Relaxed point defects in Mn2Fe7 (P-3m1)

Each is one defect in a periodic cell, named by the atoms that it adds and removes. Nearby atoms may have rearranged, and its site needn't be the most stable one. Unless it was free, the lattice is the bulk crystal's, which may come from another functional.

One interstitial Br atom (BrFe63Mn18, net moment 234.8 μB), relaxed in r2SCAN with the lattice free:
82
Lattice="6.2244 3.5948 -7.7063 0.0003 7.1887 7.7056 6.2247 -3.5945 7.706" pbc="T T T"
Fe 6.222 3.563 -5.047
Fe 4.213 2.344 -3.287
Fe 8.308 2.388 -3.303
Fe 6.162 5.931 -3.304
Fe 6.24 3.57 -2.593
Mn 2.083 1.191 -1.831
Mn 4.146 4.766 -1.831
Mn 6.226 1.182 -1.729
Mn 10.389 1.182 -1.729
Mn 8.307 4.656 -1.729
Mn 6.135 8.424 -1.733
Fe 8.308 2.349 -0.782
Fe 4.183 2.363 -0.711
Fe 6.157 5.928 -0.714
Fe 6.26 3.565 0.034
Fe 10.355 3.565 0.035
Fe 4.162 7.196 0.035
Fe 6.212 10.745 0.034
Fe 8.308 7.168 0.416
Fe 2.083 1.183 0.731
Fe 4.154 4.77 0.73
Fe 6.242 1.173 0.839
Fe 10.373 1.173 0.839
Fe 8.308 4.757 0.883
Fe 6.219 8.375 0.881
Fe 2.083 3.577 1.404
Mn 8.308 2.417 1.806
Mn 6.229 5.969 1.824
Mn 4.178 2.366 1.869
Fe 8.308 -0.021 2.258
Fe 4.169 -0.032 2.659
Fe 6.25 3.572 2.659
Fe 10.365 3.572 2.659
Fe 4.164 7.186 2.659
Fe 8.308 7.17 2.736
Fe 2.083 1.141 3.285
Fe 6.244 1.172 3.332
Fe 10.371 1.172 3.332
Fe 4.19 4.792 3.284
Fe 8.308 4.773 3.401
Fe 6.233 8.368 3.4
Fe 2.083 3.576 3.609
Fe 6.178 -1.25 4.42
Fe 4.228 2.336 4.402
Fe 8.308 2.441 4.419
Fe 6.223 5.965 4.402
Fe 10.393 5.965 4.402
Fe 2.083 6.052 4.402
Fe 8.308 -0.018 4.549
Fe 4.151 -0.024 5.114
Fe 6.233 3.582 5.114
Fe 10.383 3.582 5.115
Fe 4.165 7.165 5.114
Fe 8.308 7.168 5.136
Br 2.084 3.571 5.847
Mn 6.244 1.171 5.875
Mn 4.256 4.829 5.974
Mn 8.308 4.763 5.978
Fe 8.308 -0.023 6.882
Fe 6.256 5.984 6.923
Fe 10.36 5.984 6.923
Fe 6.208 -1.232 6.995
Fe 4.233 2.333 6.992
Fe 8.308 2.401 6.995
Fe 2.083 6.057 6.991
Fe 8.308 7.169 7.612
Fe 6.228 3.601 7.741
Fe 4.179 7.151 7.74
Fe 6.237 1.176 8.436
Fe 8.308 4.785 8.546
Fe 4.172 4.781 8.588
Mn 4.162 2.374 9.53
Mn 2.083 5.975 9.529
Mn 6.197 5.951 9.512
Mn 10.419 5.951 9.511
Mn 6.213 -1.229 9.575
Mn 8.308 2.401 9.574
Fe 6.228 3.591 10.365
Fe 6.201 1.197 10.99
Fe 8.308 4.786 11.037
Fe 4.158 4.773 11.106
Fe 6.226 3.57 12.82
